Relaxed structures from a DFT study of interstitial H in amorphous In-Sn-Zn oxide (In:Sn:Zn = 3:1:2)

They can include metastable forms and reference structures, such as a clean host or a free molecule. Learned potentials proposed many of the starting structures, and made any amorphous part.

A periodic cell (HIn30O85Sn10Zn20, charge -1), relaxed in r2SCAN:
146
Lattice="12.2567 0 0 0 12.2567 0 0 0 12.2567" pbc="T T T"
O 7.712 9.155 0.011
O 7.77 3.402 0.133
Zn 2.674 3.25 0.191
In 11.539 10.281 0.22
O 9.701 6.158 0.267
Zn 7.776 7.151 0.321
O 9.4 0.887 0.383
O 11.147 3.388 0.619
O 0.114 -0.001 0.749
O 5.98 6.416 0.725
O 0.967 9.033 0.907
Sn 7.617 1.439 1.123
Sn 9.366 4.318 1.107
O 0.159 6.309 1.106
Sn 6.114 4.343 1.249
In 4.76 9.789 1.351
O 3.799 0.884 1.525
Zn 10.365 7.483 1.636
O 3.035 6.6 1.712
O 10.288 9.653 1.712
In 2.015 11.964 1.714
In 10.912 1.216 1.823
O 2.013 3.508 1.99
In 8.094 9.807 1.96
In 0.147 4.389 2.076
O 7.81 5.031 2.135
O 6.233 2.512 2.242
Sn 1.298 7.552 2.311
O 8.515 7.654 2.303
O 7.554 12.028 2.272
O 9.157 2.506 2.426
O 3.079 10.317 2.351
Zn 5.755 6.973 2.648
O 6.075 8.984 2.663
O 10.466 4.949 2.946
O 5.196 5.047 2.905
In 3.197 4.802 3.225
O 11.604 7.869 3.224
In 4.807 1.216 3.315
O 11.784 2.568 3.335
O 1.561 0.505 3.528
O 10.585 12.033 3.495
O 1.137 5.724 3.623
Zn 8.246 6.224 3.704
In 10.852 9.851 3.803
Zn 1.626 2.346 3.99
O 2.192 8.245 3.988
O 3.67 2.79 4.108
O 8.396 10.136 4.052
Sn 9.973 3.23 4.197
In 8.429 0.022 4.289
In 2.928 10.285 4.411
In 11.283 6.239 4.522
O 6.534 6.944 4.473
Zn 12.223 0.084 4.59
Zn 6.759 3.167 4.553
O 0.592 10.391 4.631
O 4.411 11.853 4.563
O 6.566 1.229 4.667
O 8.277 4.317 4.741
In 6.693 9.034 4.824
O 9.346 1.683 5.294
O 3.623 5.511 5.334
O 4.61 9.11 5.312
O 9.441 6.793 5.36
In 2.099 6.849 5.503
O 1.671 3.45 5.634
O 10.832 4.307 5.703
O 10.672 9.606 5.893
In 5.54 6.063 6.044
O 5.644 3.842 6.078
O 0.403 0.949 6.221
In 3.636 3.306 6.241
O 0.187 6.42 6.238
In 5.483 0.269 6.293
O 8.449 11.787 6.545
In 0.574 9.576 6.622
O 2.535 10.687 6.55
Zn 2.119 0.317 6.738
In 8.961 5.144 6.697
O 7.557 8.744 6.683
In 0.346 4.354 6.82
O 3.765 1.303 6.958
O 2.301 8.19 7.114
In 9.575 8.192 7.054
Zn 10.141 11.055 7.112
Sn 4.05 9.392 7.227
Sn 8.921 1.437 7.423
O 6.997 5.642 7.509
O 5.478 10.798 7.527
O 6.786 1.341 7.611
O 4.829 7.406 7.62
O 8.592 3.397 7.69
Zn 6.601 3.473 7.729
Zn 7.404 10.353 7.797
O 11.973 11.06 8.031
In 11.782 1.33 8.106
O 11.798 8.437 8.067
O 1.71 5.634 8.25
O 9.8 6.41 8.228
Zn 12.24 6.673 8.44
H 0.527 11.521 8.38
O 9.345 9.837 8.518
O 0.139 3.328 8.603
O 3.582 3.387 8.71
O 1.554 0.534 8.797
In 3.099 7.075 8.915
Zn 3.376 1.43 8.984
In 6.444 6.826 9.12
O 3.634 9.314 9.28
Zn 1.932 4.058 9.384
Zn 11.281 9.612 9.525
O 6.337 3.202 9.643
O 6.808 8.773 9.612
In 6.632 0.961 9.744
O 8.678 1.483 9.655
O 7.262 11.194 9.821
O 4.643 0.174 9.873
O 4.643 6.063 10.059
Zn 4.751 4.073 10.205
O 11.744 5.909 10.166
In 5.34 10.169 10.242
Zn 8.123 3.379 10.297
Sn 9.76 6.281 10.348
O 11.647 1.367 10.404
O 9.744 4.238 10.535
Sn 8.513 9.661 10.485
O 7.772 6.28 10.635
O 10.046 8.277 10.646
In 11.644 3.508 10.706
O 0.501 10.317 10.697
Zn 9.869 0.53 10.808
In 1.138 0.241 10.862
O 2.2 7.225 10.859
O 10.096 10.876 11.002
O 2.814 1.722 11.242
O 1.357 4.186 11.246
In 2.233 9.304 11.391
Zn 0.777 6.136 11.568
Sn 4.35 0.488 11.896
O 6.228 1.326 11.878
O 2.658 11.394 11.921
O 4.197 8.686 11.951
In 4.048 6.562 12.09
O 4.456 4.222 12.218
O 5.435 11.06 12.169

A periodic cell (HIn30O85Sn10Zn20, charge -1), relaxed in HSE06:
146
Lattice="12.2567 0 0 0 12.2567 0 0 0 12.2567" pbc="T T T"
O 7.747 9.161 0.018
O 7.773 3.412 0.147
Zn 2.662 3.262 0.183
In 11.522 10.298 0.236
O 9.658 6.126 0.252
Zn 7.778 7.149 0.277
O 9.412 0.924 0.392
O 11.113 3.438 0.608
O 5.991 6.401 0.702
O 0.106 12.25 0.767
O 0.946 9.037 0.944
Sn 7.62 1.439 1.119
O 0.104 6.336 1.108
Sn 9.341 4.321 1.15
Sn 6.101 4.337 1.263
In 4.765 9.791 1.347
O 3.828 0.834 1.528
Zn 10.372 7.45 1.639
O 2.954 6.552 1.658
O 10.303 9.654 1.739
In 2.025 11.958 1.709
In 10.901 1.201 1.848
O 1.98 3.518 1.989
In 8.115 9.782 1.971
In 0.122 4.407 2.054
O 6.21 2.489 2.183
O 7.783 5.022 2.161
Sn 1.276 7.541 2.316
O 8.525 7.641 2.31
O 7.598 12.041 2.269
O 9.153 2.524 2.435
O 3.099 10.33 2.36
Zn 5.828 6.973 2.626
O 6.084 8.988 2.646
O 5.156 5.086 2.863
O 10.457 4.961 2.96
In 3.177 4.829 3.191
In 4.814 1.236 3.31
O 11.759 2.579 3.312
O 11.61 7.863 3.25
O 1.53 0.527 3.487
O 10.592 12.023 3.514
O 1.124 5.719 3.605
Zn 8.261 6.219 3.727
In 10.893 9.848 3.808
Zn 1.632 2.37 3.922
O 2.208 8.228 3.968
O 3.671 2.81 4.069
O 8.363 10.141 4.054
Sn 9.98 3.234 4.201
In 8.44 0.01 4.288
In 2.944 10.279 4.41
In 11.292 6.233 4.535
O 6.536 6.942 4.486
Zn 12.248 0.081 4.597
O 0.618 10.381 4.645
O 4.373 11.898 4.572
O 6.555 1.204 4.671
Zn 6.851 3.098 4.729
O 8.299 4.321 4.762
In 6.699 9.024 4.824
O 9.31 1.696 5.275
O 3.619 5.511 5.319
O 4.626 9.136 5.305
O 9.462 6.785 5.375
In 2.113 6.857 5.496
O 1.671 3.424 5.622
O 10.845 4.298 5.702
O 10.687 9.605 5.885
In 5.534 6.049 6.039
O 5.625 3.838 6.114
In 3.631 3.291 6.183
O 0.219 6.388 6.223
In 5.454 0.27 6.3
O 0.395 0.921 6.251
O 2.555 10.681 6.548
In 0.592 9.586 6.635
O 8.488 11.801 6.551
In 8.973 5.151 6.714
O 7.577 8.766 6.673
Zn 2.121 0.309 6.762
In 0.363 4.342 6.802
O 3.758 1.325 6.963
In 9.581 8.202 7.046
O 2.312 8.195 7.095
Zn 10.169 11.047 7.123
Sn 4.061 9.385 7.213
Sn 8.927 1.436 7.426
O 6.994 5.654 7.501
O 5.481 10.795 7.51
O 6.788 1.323 7.607
O 8.568 3.382 7.628
O 4.825 7.399 7.598
Zn 6.598 3.478 7.766
Zn 7.427 10.38 7.777
O 11.992 11.044 8.044
In 11.778 1.349 8.115
O 11.81 8.436 8.05
O 9.794 6.428 8.215
O 1.724 5.658 8.257
Zn 0.003 6.679 8.446
H 0.522 11.537 8.387
O 9.356 9.83 8.522
O 0.135 3.342 8.586
O 1.545 0.535 8.818
O 3.57 3.389 8.762
In 3.109 7.094 8.922
Zn 3.366 1.446 9
In 6.439 6.839 9.106
O 3.671 9.305 9.251
Zn 1.912 4.079 9.385
Zn 11.282 9.588 9.533
O 6.802 8.771 9.636
In 6.639 0.957 9.737
O 8.675 1.478 9.651
O 6.34 3.192 9.665
O 7.267 11.188 9.796
O 4.647 0.189 9.875
O 4.645 6.085 10.061
Zn 4.756 4.085 10.213
O 11.734 5.932 10.171
In 5.344 10.195 10.191
Zn 8.124 3.365 10.342
Sn 9.754 6.275 10.326
O 11.66 1.38 10.415
O 9.753 4.24 10.419
Sn 8.511 9.658 10.48
O 7.776 6.282 10.593
O 10.024 8.266 10.633
In 11.627 3.517 10.708
O 0.488 10.303 10.73
Zn 9.877 0.535 10.816
O 2.188 7.245 10.848
In 1.134 0.235 10.873
O 10.078 10.871 11.021
O 2.809 1.699 11.282
O 1.327 4.189 11.252
In 2.206 9.293 11.454
Zn 0.769 6.149 11.572
Sn 4.356 0.476 11.895
O 6.25 1.277 11.871
O 2.643 11.389 11.925
O 4.145 8.666 12.003
In 4.053 6.562 12.095
O 5.401 11.027 12.128
O 4.455 4.226 12.225

A periodic cell (In30O85Sn10Zn20), relaxed in r2SCAN:
145
Lattice="12.2567 0 0 0 12.2567 0 0 0 12.2567" pbc="T T T"
O 5.5 11.105 -0.001
O 9.431 0.99 0.214
Zn 2.683 3.272 0.196
O 7.774 3.496 0.172
O 9.656 6.13 0.22
In 11.608 10.302 0.207
Zn 7.818 7.144 0.406
O 11.136 3.414 0.59
O 0.165 0.03 0.739
O 6.012 6.414 0.72
O 0.995 9.017 0.851
Sn 7.678 1.471 1.088
O 0.157 6.326 1.067
Sn 9.384 4.349 1.183
Sn 6.117 4.367 1.285
In 4.712 9.84 1.382
O 3.869 0.91 1.526
Zn 10.424 7.501 1.572
In 10.931 1.234 1.738
O 3.087 6.641 1.727
O 10.317 9.683 1.673
In 2.063 12.037 1.709
In 8.108 9.802 1.924
O 2.032 3.53 1.994
In 0.168 4.403 2.044
O 7.816 5.05 2.202
O 7.633 12.049 2.198
O 6.284 2.524 2.252
Sn 1.312 7.566 2.287
O 8.584 7.672 2.276
O 9.183 2.471 2.418
O 3.019 10.334 2.363
Zn 5.663 6.991 2.64
O 6.06 8.985 2.632
O 10.499 4.934 2.938
O 5.192 5.044 2.933
O 11.614 7.885 3.193
In 4.851 1.231 3.318
O 11.803 2.548 3.306
In 3.182 4.832 3.259
O 10.592 12.052 3.438
O 1.618 0.512 3.561
O 1.126 5.754 3.594
Zn 8.244 6.293 3.699
In 10.867 9.856 3.786
Zn 1.655 2.36 3.998
O 2.15 8.283 3.981
O 8.361 10.14 4.012
O 3.712 2.804 4.098
In 8.461 0.017 4.191
Sn 10.029 3.209 4.201
Zn 6.701 3.247 4.449
O 6.516 6.975 4.429
In 2.879 10.303 4.418
In 11.31 6.262 4.509
O 4.489 11.803 4.489
Zn 12.21 0.157 4.567
O 6.652 1.257 4.69
O 8.323 4.227 4.738
O 0.541 10.46 4.677
In 6.614 9.083 4.773
O 9.526 1.6 5.333
O 3.607 5.585 5.325
O 9.427 6.763 5.303
O 4.544 9.107 5.33
In 2.082 6.934 5.533
O 1.701 3.533 5.583
O 10.868 4.316 5.686
O 10.602 9.568 5.865
O 5.655 3.903 6.041
In 5.54 6.12 6.019
In 5.469 0.217 6.238
O 0.445 1.047 6.198
In 3.657 3.349 6.217
O 0.171 6.452 6.258
O 8.318 11.802 6.435
O 2.511 10.717 6.549
O 7.462 8.685 6.619
Zn 2.166 0.351 6.709
In 8.987 5.119 6.659
In 0.473 9.826 6.719
In 0.364 4.357 6.829
O 3.797 1.334 6.867
In 9.482 8.175 6.981
Sn 8.553 1.443 7.145
Zn 9.932 11.014 7.077
O 2.285 8.215 7.18
Sn 4.004 9.397 7.26
O 7.022 5.657 7.479
O 5.45 10.791 7.514
O 6.583 1.391 7.618
O 8.554 3.35 7.59
O 4.815 7.404 7.627
Zn 6.557 3.583 7.744
Zn 7.259 10.157 7.891
O 11.586 11.367 7.965
O 9.859 6.43 8.148
In 12.139 1.138 8.209
O 1.68 5.604 8.246
O 11.881 8.619 8.169
Zn 12.219 6.783 8.376
O 9.187 9.756 8.476
O 0.134 3.237 8.559
O 3.625 3.405 8.683
O 1.822 0.556 8.823
Zn 3.584 1.436 8.92
In 3.077 7.041 8.906
O 8.963 1.018 9.082
In 6.401 6.828 9.084
O 3.652 9.335 9.325
Zn 1.937 4.013 9.364
Zn 11.285 9.916 9.456
O 6.788 8.754 9.61
In 6.816 0.973 9.747
O 6.38 3.191 9.652
O 4.777 0.218 9.892
O 7.254 11.169 9.932
O 11.767 5.916 10.1
O 4.643 6.038 10.053
Zn 4.736 4.04 10.22
O 9.731 4.196 10.346
Sn 9.791 6.262 10.28
O 11.738 1.327 10.372
In 5.348 10.156 10.355
Zn 7.862 4.001 10.482
O 7.755 6.054 10.499
Sn 8.527 9.625 10.487
O 9.982 8.218 10.643
Zn 9.945 0.5 10.668
In 11.616 3.486 10.654
O 0.562 10.398 10.685
In 1.284 0.239 10.842
O 2.236 7.213 10.87
O 10.144 10.833 10.955
O 1.337 4.156 11.219
O 2.895 1.752 11.277
In 2.268 9.315 11.332
Zn 0.777 6.126 11.52
O 6.335 1.366 11.838
Sn 4.439 0.53 11.894
O 2.756 11.398 11.938
O 4.239 8.72 11.952
In 4.073 6.585 12.078
O 4.482 4.229 12.226
O 7.7 9.114 12.253
